Relaxed surfaces of WN (P-6m2)

Miller indices refer to the conventional cell with roughly a = 2.9 Å, c = 2.9 Å. A slab's termination, or an adsorbate's site, needn't be the most stable one. Unless it was free, the lattice is the bulk crystal's, which may come from another functional.

A (0001) slab (6 N and 6 W atoms), relaxed in r2SCAN:
12
Lattice="2.852 0 0 0 4.9398 0 0 0 23.4132" pbc="T T F"
N 1.426 4.06 7.692
W 0 4.925 8.811
W 1.426 2.499 8.87
N 0 1.644 10.315
N 1.426 4.136 10.303
W 0 0.023 11.71
W 1.426 2.493 11.703
N 0 1.666 13.11
N 1.426 4.114 13.098
W 0 0.029 14.544
W 1.426 2.455 14.602
N 0 1.59 15.722

A (0001) slab with N added as an adsorbate (25 N and 24 W atoms), relaxed in r2SCAN with the first 28 atoms held:
49
Lattice="5.704 4.9398 0 -5.704 4.9398 0 0 0 23.4132" pbc="T T F"
N -4.278 4.06 6.442
N -1.426 4.06 6.442
N 1.426 4.06 6.442
N 4.278 4.06 6.442
W -1.426 2.499 7.62
W 1.426 2.499 7.62
W -2.852 4.925 7.561
W 0 4.925 7.561
W 2.852 4.925 7.561
W -1.426 7.439 7.62
W 1.426 7.439 7.62
W 0 9.865 7.561
N 0 1.644 9.065
N -4.278 4.136 9.053
N -1.426 4.136 9.053
N 1.426 4.136 9.053
N 4.278 4.136 9.053
N -2.852 6.584 9.065
N 0 6.584 9.065
N 2.852 6.584 9.065
W 0 0.023 10.46
W -1.426 2.493 10.453
W 1.426 2.493 10.453
W -2.852 4.963 10.46
W 0 4.963 10.46
W 2.852 4.963 10.46
W -1.426 7.432 10.453
W 1.426 7.432 10.453
N -4.278 4.123 11.828
N 1.426 4.131 11.845
N -0.009 6.605 11.848
N 2.861 6.605 11.848
N 0.003 1.674 11.855
N -1.433 4.125 11.856
N 4.286 4.125 11.856
N -2.855 6.614 11.855
W 0.024 0.022 13.341
W 1.426 2.502 13.343
W -2.876 4.962 13.341
W -0.01 4.987 13.294
W 2.862 4.987 13.294
W 1.426 7.41 13.346
W -1.404 2.457 13.351
W -1.448 7.397 13.351
N -0.005 1.679 14.475
N -4.278 4.14 14.469
N -0.026 6.522 14.473
N 2.878 6.522 14.473
N -2.847 6.619 14.475

A (0001) slab with O added as an adsorbate (24 N, 1 O and 24 W atoms), relaxed in r2SCAN with the first 28 atoms held:
49
Lattice="5.704 4.9398 0 -5.704 4.9398 0 0 0 23.4132" pbc="T T F"
N -4.278 4.06 6.442
N -1.426 4.06 6.442
N 1.426 4.06 6.442
N 4.278 4.06 6.442
W -1.426 2.499 7.62
W 1.426 2.499 7.62
W -2.852 4.925 7.561
W 0 4.925 7.561
W 2.852 4.925 7.561
W -1.426 7.439 7.62
W 1.426 7.439 7.62
W 0 9.865 7.561
N 0 1.644 9.065
N -4.278 4.136 9.053
N -1.426 4.136 9.053
N 1.426 4.136 9.053
N 4.278 4.136 9.053
N -2.852 6.584 9.065
N 0 6.584 9.065
N 2.852 6.584 9.065
W 0 0.023 10.46
W -1.426 2.493 10.453
W 1.426 2.493 10.453
W -2.852 4.963 10.46
W 0 4.963 10.46
W 2.852 4.963 10.46
W -1.426 7.432 10.453
W 1.426 7.432 10.453
N -0.005 1.676 11.861
N -4.278 4.111 11.854
N -1.427 4.13 11.86
N 1.426 4.128 11.853
N 4.279 4.13 11.86
N -2.847 6.616 11.861
N -0.003 6.603 11.857
N 2.855 6.603 11.857
W 0 0.032 13.312
W -1.405 2.459 13.344
W 1.426 2.493 13.343
W -2.852 4.972 13.312
W -0.007 4.991 13.296
W 2.859 4.991 13.296
W -1.447 7.399 13.344
W 1.426 7.391 13.334
N -0.006 1.656 14.473
O -4.278 4.143 14.499
N -0.024 6.542 14.472
N 2.876 6.542 14.472
N -2.846 6.595 14.473

A (0001) slab with O added as an adsorbate (24 N, 1 O and 24 W atoms), relaxed in r2SCAN with the first 28 atoms held:
49
Lattice="5.704 4.9398 0 -5.704 4.9398 0 0 0 23.4132" pbc="T T F"
N -4.278 4.06 6.442
N -1.426 4.06 6.442
N 1.426 4.06 6.442
N 4.278 4.06 6.442
W -1.426 2.499 7.62
W 1.426 2.499 7.62
W -2.852 4.925 7.561
W 0 4.925 7.561
W 2.852 4.925 7.561
W -1.426 7.439 7.62
W 1.426 7.439 7.62
W 0 9.865 7.561
N 0 1.644 9.065
N -4.278 4.136 9.053
N -1.426 4.136 9.053
N 1.426 4.136 9.053
N 4.278 4.136 9.053
N -2.852 6.584 9.065
N 0 6.584 9.065
N 2.852 6.584 9.065
W 0 0.023 10.46
W -1.426 2.493 10.453
W 1.426 2.493 10.453
W -2.852 4.963 10.46
W 0 4.963 10.46
W 2.852 4.963 10.46
W -1.426 7.432 10.453
W 1.426 7.432 10.453
N -0.016 1.642 11.778
N -1.409 4.121 11.843
N 4.261 4.121 11.843
N 1.426 4.156 11.768
N -2.836 6.582 11.778
N 0.014 6.648 11.819
N 2.838 6.648 11.819
N -4.278 4.141 11.857
W 0.037 0.109 13.3
W -0.006 4.95 13.283
W 2.858 4.95 13.283
W -2.889 5.049 13.3
W 1.426 7.412 13.315
W -1.37 2.487 13.369
W -1.482 7.427 13.369
N -0.029 6.58 14.419
N 2.881 6.58 14.419
N 0.063 1.529 14.55
N -2.915 6.469 14.55
W 1.426 2.966 14.795
O 1.426 3.549 16.375

A (0001) slab with H added as an adsorbate (1 H, 24 N and 24 W atoms), relaxed in r2SCAN with the first 28 atoms held:
49
Lattice="5.704 4.9398 0 -5.704 4.9398 0 0 0 23.4132" pbc="T T F"
N -4.278 4.06 6.442
N -1.426 4.06 6.442
N 1.426 4.06 6.442
N 4.278 4.06 6.442
W -1.426 2.499 7.62
W 1.426 2.499 7.62
W -2.852 4.925 7.561
W 0 4.925 7.561
W 2.852 4.925 7.561
W -1.426 7.439 7.62
W 1.426 7.439 7.62
W 0 9.865 7.561
N 0 1.644 9.065
N -4.278 4.136 9.053
N -1.426 4.136 9.053
N 1.426 4.136 9.053
N 4.278 4.136 9.053
N -2.852 6.584 9.065
N 0 6.584 9.065
N 2.852 6.584 9.065
W 0 0.023 10.46
W -1.426 2.493 10.453
W 1.426 2.493 10.453
W -2.852 4.963 10.46
W 0 4.963 10.46
W 2.852 4.963 10.46
W -1.426 7.432 10.453
W 1.426 7.432 10.453
N -1.428 4.123 11.849
N 1.428 4.123 11.849
N 0 1.674 11.89
N -4.271 4.1 11.854
N 4.271 4.1 11.854
N -2.838 6.603 11.856
N 0 6.609 11.856
N 2.838 6.603 11.856
W 0 0.001 13.262
W -1.438 2.475 13.322
W 1.438 2.475 13.322
W -2.858 4.97 13.287
W 0 4.964 13.295
W 2.858 4.97 13.287
W -1.431 7.393 13.348
W 1.431 7.393 13.348
N 0 1.615 14.548
N -2.86 6.535 14.466
N 0 6.543 14.471
N 2.86 6.535 14.466
H 0.002 1.594 15.562

A (0001) slab with H added as an adsorbate (1 H, 24 N and 24 W atoms), relaxed in r2SCAN with the first 28 atoms held:
49
Lattice="5.704 4.9398 0 -5.704 4.9398 0 0 0 23.4132" pbc="T T F"
N -4.278 4.06 6.442
N -1.426 4.06 6.442
N 1.426 4.06 6.442
N 4.278 4.06 6.442
W -1.426 2.499 7.62
W 1.426 2.499 7.62
W -2.852 4.925 7.561
W 0 4.925 7.561
W 2.852 4.925 7.561
W -1.426 7.439 7.62
W 1.426 7.439 7.62
W 0 9.865 7.561
N 0 1.644 9.065
N -4.278 4.136 9.053
N -1.426 4.136 9.053
N 1.426 4.136 9.053
N 4.278 4.136 9.053
N -2.852 6.584 9.065
N 0 6.584 9.065
N 2.852 6.584 9.065
W 0 0.023 10.46
W -1.426 2.493 10.453
W 1.426 2.493 10.453
W -2.852 4.963 10.46
W 0 4.963 10.46
W 2.852 4.963 10.46
W -1.426 7.432 10.453
W 1.426 7.432 10.453
N -0.002 1.661 11.849
N -4.278 4.108 11.843
N -1.432 4.111 11.847
N 4.284 4.111 11.847
N -2.85 6.601 11.849
N 1.426 4.11 11.863
N 0.005 6.608 11.858
N 2.847 6.608 11.858
W -0.001 0.022 13.289
W -1.43 2.45 13.341
W -2.851 4.962 13.289
W -0.03 4.966 13.293
W 2.882 4.966 13.293
W -1.422 7.39 13.341
W 1.426 7.386 13.347
W 1.426 2.43 13.353
H 1.426 4.23 14.368
N -0.007 1.567 14.47
N -2.845 6.506 14.47
N -0.012 6.539 14.468
N 2.864 6.539 14.468

A (0001) slab with S added as an adsorbate (24 N, 1 S and 24 W atoms), relaxed in r2SCAN with the first 28 atoms held:
49
Lattice="5.704 4.9398 0 -5.704 4.9398 0 0 0 23.4132" pbc="T T F"
N -4.278 4.06 6.442
N -1.426 4.06 6.442
N 1.426 4.06 6.442
N 4.278 4.06 6.442
W -1.426 2.499 7.62
W 1.426 2.499 7.62
W -2.852 4.925 7.561
W 0 4.925 7.561
W 2.852 4.925 7.561
W -1.426 7.439 7.62
W 1.426 7.439 7.62
W 0 9.865 7.561
N 0 1.644 9.065
N -4.278 4.136 9.053
N -1.426 4.136 9.053
N 1.426 4.136 9.053
N 4.278 4.136 9.053
N -2.852 6.584 9.065
N 0 6.584 9.065
N 2.852 6.584 9.065
W 0 0.023 10.46
W -1.426 2.493 10.453
W 1.426 2.493 10.453
W -2.852 4.963 10.46
W 0 4.963 10.46
W 2.852 4.963 10.46
W -1.426 7.432 10.453
W 1.426 7.432 10.453
N -0.009 1.656 11.848
N -4.278 4.122 11.844
N -2.843 6.596 11.849
N -0.001 6.621 11.849
N 2.853 6.621 11.849
N -1.423 4.123 11.852
N 1.426 4.112 11.886
N 4.275 4.123 11.852
W -0.01 0.036 13.286
W -1.441 2.458 13.337
W -2.843 4.975 13.286
W -0.011 4.974 13.331
W 2.862 4.973 13.331
W -1.411 7.398 13.337
W 1.425 7.433 13.338
W 1.426 2.424 13.361
N -0.05 1.553 14.472
N -2.803 6.492 14.472
N -0.013 6.647 14.467
N 2.864 6.647 14.467
S 1.426 4.1 15.04
